Relaxed structures from a DFT study of an ordered monolayer of the sulfonic acid C4H10O3S (R-SO3H → RSO3* + ½ H2, R = butyl) on bare Ru(0001)

They can include metastable forms, forms that only their symmetry keeps from distorting, and reference structures, such as a clean host or a free molecule. Many lattices were held, and may come from another functional. Learned potentials proposed many of the starting structures, and made any amorphous part.

A slab (8 C, 18 H, 6 O, 28 Ru and 2 S atoms), relaxed in rev-vdW-DF2 with the first 14 atoms held:
62
Lattice="-9.4395 2.3357 0 0 -4.6713 0 0 0 36" pbc="T T F"
Ru -5.394 -3.114 1
Ru -2.697 -3.114 1
Ru 0 -3.114 1
Ru -6.742 -0.779 1
Ru -4.045 -0.779 1
Ru -1.349 -0.779 1
Ru -8.091 1.557 1
Ru -1.349 -3.893 3.126
Ru -8.091 -1.557 3.126
Ru -5.394 -1.557 3.126
Ru -2.697 -1.557 3.126
Ru 0 -1.557 3.126
Ru -6.742 0.779 3.126
Ru -4.045 0.779 3.126
Ru -5.393 -3.116 5.27
Ru -2.693 -3.116 5.281
Ru -0.001 -3.114 5.287
Ru -6.738 -0.781 5.271
Ru -4.044 -0.781 5.274
Ru -1.347 -0.778 5.29
Ru -8.092 1.553 5.277
Ru -1.348 -3.897 7.343
Ru -8.076 -1.554 7.321
Ru -5.392 -1.554 7.291
Ru -2.71 -1.556 7.332
Ru -9.437 0.774 7.337
Ru -6.713 0.768 7.332
Ru -4.07 0.767 7.331
O -8.023 -1.672 9.502
O -2.78 -1.692 9.539
O -4.006 0.837 9.532
O -9.277 0.86 9.545
O -6.79 0.86 9.547
O -1.517 -3.822 9.568
S -2.769 -3.121 9.939
S -8.035 1.574 9.922
H -6.602 -1.396 11.649
C -2.841 -3.101 11.723
C -8.036 1.657 11.7
H -3.79 -2.587 11.945
H -1.502 -1.423 11.864
H -8.963 2.201 11.947
H -2.933 0.515 12.033
H -5.924 -2.967 12.108
H -8.128 0.621 12.063
H -0.738 -2.977 12.201
C -6.798 -2.307 12.246
C -1.659 -2.391 12.373
C -6.972 -1.939 13.722
H -5.483 -0.343 13.705
H -7.863 -1.291 13.824
C -1.899 -2.179 13.871
H -2.81 -1.568 13.999
H -0.534 -0.501 14.159
H -7.19 -2.847 14.312
H -4.88 -1.905 14.311
C -5.751 -1.231 14.303
H -2.115 -3.152 14.352
H -9.251 0.249 14.511
C -0.738 -1.495 14.59
H -5.926 -0.904 15.34
H -0.955 -1.357 15.66

A slab (8 C, 18 H, 6 O, 28 Ru and 2 S atoms), relaxed in rev-vdW-DF2 with the first 14 atoms held:
62
Lattice="-9.4395 2.3357 0 0 -4.6713 0 0 0 36" pbc="T T F"
Ru -5.394 -3.114 1
Ru -2.697 -3.114 1
Ru 0 -3.114 1
Ru -6.742 -0.779 1
Ru -4.045 -0.779 1
Ru -1.349 -0.779 1
Ru -8.091 1.557 1
Ru -1.349 -3.893 3.126
Ru -8.091 -1.557 3.126
Ru -5.394 -1.557 3.126
Ru -2.697 -1.557 3.126
Ru 0 -1.557 3.126
Ru -6.742 0.779 3.126
Ru -4.045 0.779 3.126
Ru -5.393 -3.123 5.272
Ru -2.689 -3.121 5.293
Ru -0.005 -3.12 5.276
Ru -6.746 -0.778 5.256
Ru -4.043 -0.784 5.28
Ru -1.347 -0.782 5.288
Ru -8.086 1.55 5.263
Ru -8.058 -1.554 7.289
Ru -5.434 -1.561 7.336
Ru -2.701 -1.569 7.337
Ru -6.762 0.772 7.297
Ru -4.066 0.761 7.333
Ru -1.312 -3.911 7.361
Ru -9.403 0.782 7.351
O -1.203 -3.999 9.504
O -2.888 -1.663 9.49
O -5.366 -1.64 9.513
O -9.368 0.893 9.478
O -4.155 0.888 9.515
S -4.122 -2.355 9.933
H -7.972 -1.148 9.903
S -0.364 -0.268 10.309
C -8.278 -1.768 10.769
H -7.541 -2.581 10.879
O -1 -0.673 11.546
C -4.157 -2.337 11.71
H -6.661 0.237 11.73
H -9.18 -0.152 11.877
H -2.925 0.57 11.912
H -5.141 -2.77 11.956
H -4.164 -1.268 11.98
C -8.445 -0.952 12.044
H -2.071 -2.577 12.146
C -3.014 -3.101 12.36
C -7.13 -0.352 12.542
H -8.867 -1.601 12.829
H -6.421 -1.165 12.774
H -8.081 1.299 13.604
C -7.344 0.502 13.792
C -3.228 -3.219 13.873
H -1.73 -0.112 14.135
H -4.118 0.825 14.07
H -6.409 0.974 14.135
H -3.453 -2.223 14.299
H -1.141 -3.144 14.485
C -2.01 -3.815 14.58
H -7.73 -0.113 14.621
H -2.204 -3.967 15.653

A slab (8 C, 18 H, 6 O, 28 Ru and 2 S atoms), relaxed in rev-vdW-DF2 with the first 14 atoms held:
62
Lattice="-5.394 -4.6713 0 1.3485 -7.007 0 0 0 36" pbc="T T F"
Ru -4.045 -10.121 1
Ru -2.697 -7.786 1
Ru 0 -7.786 1
Ru -4.045 -5.45 1
Ru -1.348 -5.45 1
Ru -2.697 -3.114 1
Ru 0 -3.114 1
Ru -4.045 -8.564 3.126
Ru -1.348 -8.564 3.126
Ru -2.697 -6.228 3.126
Ru 0 -6.228 3.126
Ru -4.045 -3.893 3.126
Ru -1.348 -3.893 3.126
Ru 0 -1.557 3.126
Ru -4.033 -10.119 5.271
Ru -2.699 -7.784 5.293
Ru 0.004 -7.796 5.281
Ru -4.045 -5.447 5.277
Ru -1.348 -5.449 5.28
Ru -2.701 -3.117 5.272
Ru 0.006 -3.115 5.277
Ru -1.367 -8.583 7.34
Ru -2.703 -6.204 7.344
Ru 0.021 -6.237 7.301
Ru -4.044 -3.891 7.302
Ru -1.372 -3.891 7.324
Ru 0.017 -1.541 7.341
Ru -4.034 -8.587 7.35
O -0.058 -6.32 9.422
O -1.302 -3.775 9.489
O -4.219 -8.56 9.601
O -1.37 -8.418 9.566
O -2.53 -6.24 9.577
O 0.051 -1.693 9.564
S -1.292 -6.98 9.921
S -0.048 -3.124 9.945
H 0.761 -5.747 11.639
C -1.077 -6.886 11.705
C -0.22 -3.159 11.73
H -0.337 -0.457 11.697
H -1.038 -2.454 11.947
H -1.724 -6.058 12.038
H -0.582 -4.171 11.961
H -1.484 -7.823 12.113
C 0.378 -6.665 12.112
H -3.953 -6.521 12.137
H -3.565 -8.245 12.163
C -4.325 -7.506 12.469
H -3.091 -10.007 13.619
C 0.522 -6.584 13.631
H -4.099 -4.734 13.675
C -3.432 -10.962 14.047
C -4.499 -7.53 13.991
H -0.153 -5.802 14.027
H 0.174 -7.527 14.094
H 0.482 -3.835 14.297
H 0.14 -2.111 14.287
H -2.44 -8.038 14.523
H -2.765 -6.292 14.489
C -3.198 -7.271 14.751
H -3.32 -10.905 15.141
H -3.362 -7.281 15.84

A slab (4 C, 9 H, 3 O, 16 Ru and 1 S atoms), relaxed in rev-vdW-DF2 with the first 8 atoms held:
33
Lattice="-5.394 0 0 0 -4.6713 0 0 0 36" pbc="T T F"
Ru -2.697 -3.114 1
Ru 0 -3.114 1
Ru -4.045 -0.779 1
Ru -1.349 -0.779 1
Ru -4.045 -3.893 3.126
Ru -1.349 -3.893 3.126
Ru -2.697 -1.557 3.126
Ru 0 -1.557 3.126
Ru -5.39 -3.119 5.271
Ru -2.701 -3.117 5.273
Ru -4.044 -0.781 5.274
Ru -1.349 -0.787 5.273
Ru -4.044 -3.893 7.297
Ru -1.348 -3.898 7.324
Ru -5.372 -1.571 7.336
Ru -2.719 -1.569 7.345
O -1.334 -4.016 9.52
O -0.097 -1.486 9.541
O -2.592 -1.47 9.589
S -1.334 -0.77 9.944
H -5.16 -3.812 11.604
C -1.27 -0.688 11.725
H -4.525 -0.745 11.995
H -2.151 -0.092 12.011
H -1.402 -1.72 12.092
C -5.358 -0.05 12.203
H -3.851 -2.84 13.572
C -0.014 -4.361 13.69
H -0.855 -3.664 13.866
H -3.268 -4.435 14.106
C -4.107 -3.725 14.179
H -0.235 -0.593 14.288
H -4.181 -3.406 15.23

A slab (4 C, 9 H, 3 O, 16 Ru and 1 S atoms), relaxed in rev-vdW-DF2 with the first 8 atoms held:
33
Lattice="2.697 4.6713 0 -2.697 4.6713 0 0 0 36" pbc="T T F"
Ru 0 1.557 1
Ru -1.348 3.893 1
Ru 1.348 3.893 1
Ru 0 6.228 1
Ru 0 3.114 3.126
Ru -1.349 5.45 3.126
Ru 1.348 5.45 3.126
Ru 0 7.786 3.126
Ru 0 1.557 5.275
Ru -1.346 3.894 5.275
Ru 1.347 3.893 5.284
Ru -0.001 6.229 5.273
Ru -0.001 3.108 7.34
Ru -1.348 5.45 7.288
Ru 1.343 5.456 7.333
Ru 0.006 7.786 7.329
O 1.311 5.325 9.548
O -0.076 7.887 9.528
O 0.141 3.138 9.585
S 1.366 3.894 9.945
C 1.448 3.899 11.728
H -1.927 4.66 11.698
H -0.469 1.218 11.994
H -1.043 7.524 12.003
H 0.44 4.17 12.085
C 2.524 4.855 12.242
C -2.65 4.698 13.75
H -0.684 5.647 13.792
H 0.402 8.343 13.961
H 0.667 2.074 14.173
H 1.777 4.801 14.277
C -1.658 5.717 14.308
H -1.478 5.564 15.383

A slab (4 C, 9 H, 3 O, 16 Ru and 1 S atoms), relaxed in rev-vdW-DF2 with the first 8 atoms held:
33
Lattice="-5.394 0 0 0 -4.6713 0 0 0 36" pbc="T T F"
Ru -2.697 -3.114 1
Ru 0 -3.114 1
Ru -4.045 -0.779 1
Ru -1.349 -0.779 1
Ru -4.045 -3.893 3.126
Ru -1.349 -3.893 3.126
Ru -2.697 -1.557 3.126
Ru 0 -1.557 3.126
Ru -2.689 -3.12 5.271
Ru -0.008 -3.121 5.27
Ru -4.044 -0.791 5.279
Ru -1.349 -0.775 5.269
Ru -4.045 -3.909 7.322
Ru -1.349 -3.904 7.3
Ru -2.675 -1.559 7.341
Ru -0.02 -1.559 7.333
O -4.059 -3.774 9.514
O -5.297 -1.632 9.537
O -2.803 -1.648 9.585
S -4.06 -2.349 9.94
H -0.245 -3.971 11.59
C -4.123 -2.436 11.722
H -3.245 -3.04 12.003
H -0.866 -2.366 11.999
H -3.984 -1.407 12.092
C -0.038 -3.069 12.197
H -1.559 -0.28 13.541
C -5.382 -3.447 13.68
H -4.546 -4.151 13.846
H -2.126 -3.36 14.104
C -1.293 -4.079 14.163
H -5.153 -2.552 14.289
H -1.22 -4.417 15.208

A slab (4 C, 9 H, 3 O, 20 Ru and 1 S atoms), relaxed in rev-vdW-DF2 with the first 10 atoms held:
37
Lattice="-6.7425 -2.3357 0 0 -4.6713 0 0 0 36" pbc="T T F"
Ru -4.045 -5.45 1
Ru -5.394 -3.114 1
Ru -2.697 -3.114 1
Ru 0 -3.114 1
Ru -1.349 -0.779 1
Ru -5.394 -6.228 3.126
Ru -4.045 -3.893 3.126
Ru -1.349 -3.893 3.126
Ru -2.697 -1.557 3.126
Ru 0 -1.557 3.126
Ru -6.74 -5.456 5.281
Ru -4.046 -5.458 5.277
Ru -5.394 -3.121 5.277
Ru -2.691 -3.121 5.269
Ru -1.348 -0.786 5.272
Ru -5.392 -6.238 7.34
Ru -4.003 -3.912 7.349
Ru -1.375 -3.896 7.311
Ru -2.665 -1.56 7.309
Ru -0.043 -1.574 7.367
O -5.369 -6.362 9.53
O -4.14 -3.833 9.538
O -6.631 -3.811 9.614
S -5.37 -3.112 9.967
H -2.602 -3.672 11.333
H -3.835 -1.447 11.587
C -5.287 -3.04 11.748
H -1.337 -1.628 11.943
H -6.212 -2.519 12.04
H -5.348 -4.083 12.098
C -4.028 -2.317 12.239
C -2.779 -3.199 12.313
C -1.55 -2.387 12.712
H -0.658 -3.028 12.804
H -2.953 -4.015 13.038
H -4.246 -1.913 13.245
H -1.696 -1.875 13.679

A slab (4 C, 9 H, 3 O, 20 Ru and 1 S atoms), relaxed in rev-vdW-DF2 with the first 10 atoms held:
37
Lattice="-6.7425 -2.3357 0 0 -4.6713 0 0 0 36" pbc="T T F"
Ru -4.045 -5.45 1
Ru -5.394 -3.114 1
Ru -2.697 -3.114 1
Ru 0 -3.114 1
Ru -1.349 -0.779 1
Ru -5.394 -6.228 3.126
Ru -4.045 -3.893 3.126
Ru -1.349 -3.893 3.126
Ru -2.697 -1.557 3.126
Ru 0 -1.557 3.126
Ru -4.037 -5.453 5.265
Ru -5.392 -3.123 5.277
Ru -2.7 -3.118 5.269
Ru 0 -3.122 5.283
Ru -1.347 -0.786 5.28
Ru -5.353 -6.235 7.347
Ru -6.742 -3.91 7.339
Ru -4.016 -3.901 7.309
Ru -2.722 -1.565 7.312
Ru -1.389 -3.898 7.362
O -5.488 -6.308 9.538
O -6.724 -3.776 9.527
O -1.237 -3.989 9.604
S -6.721 -2.354 9.964
H -3.989 -1.723 11.399
H -5.175 -4 11.564
C -6.648 -2.427 11.745
H -2.679 -3.766 11.869
H -0.831 -0.614 12.031
H -6.71 -6.057 12.097
C -5.388 -3.15 12.236
C -4.151 -2.255 12.352
C -2.908 -3.072 12.692
H -2.027 -2.425 12.839
H -4.331 -6.156 13.125
H -5.615 -3.584 13.227
H -3.048 -3.659 13.617

A slab (4 C, 9 H, 3 O, 20 Ru and 1 S atoms), relaxed in rev-vdW-DF2 with the first 10 atoms held:
37
Lattice="-6.7425 -2.3357 0 0 -4.6713 0 0 0 36" pbc="T T F"
Ru -4.045 -5.45 1
Ru -5.394 -3.114 1
Ru -2.697 -3.114 1
Ru 0 -3.114 1
Ru -1.349 -0.779 1
Ru -5.394 -6.228 3.126
Ru -4.045 -3.893 3.126
Ru -1.349 -3.893 3.126
Ru -2.697 -1.557 3.126
Ru 0 -1.557 3.126
Ru -6.739 -5.457 5.282
Ru -4.046 -5.459 5.277
Ru -5.394 -3.121 5.277
Ru -2.69 -3.121 5.268
Ru -1.35 -0.786 5.271
Ru -5.392 -6.239 7.345
Ru -4.003 -3.912 7.345
Ru -1.376 -3.896 7.311
Ru -2.665 -1.562 7.308
Ru -0.043 -1.574 7.364
O -4.138 -3.838 9.524
O -5.372 -6.371 9.56
O -6.631 -3.819 9.594
S -5.37 -3.13 9.969
H -3.515 -5.798 11.174
H -3.183 -3.604 11.732
C -5.286 -3.174 11.757
H -1.29 -1.964 11.865
H -5.666 -4.174 12.014
H -6.008 -2.421 12.113
C -3.378 -1.512 12.199
C -3.871 -2.949 12.285
H -1.564 -5.033 12.583
C -1.908 -1.408 12.589
H -3.996 -5.556 12.866
H -3.853 -3.283 13.339
H -1.725 -1.82 13.597
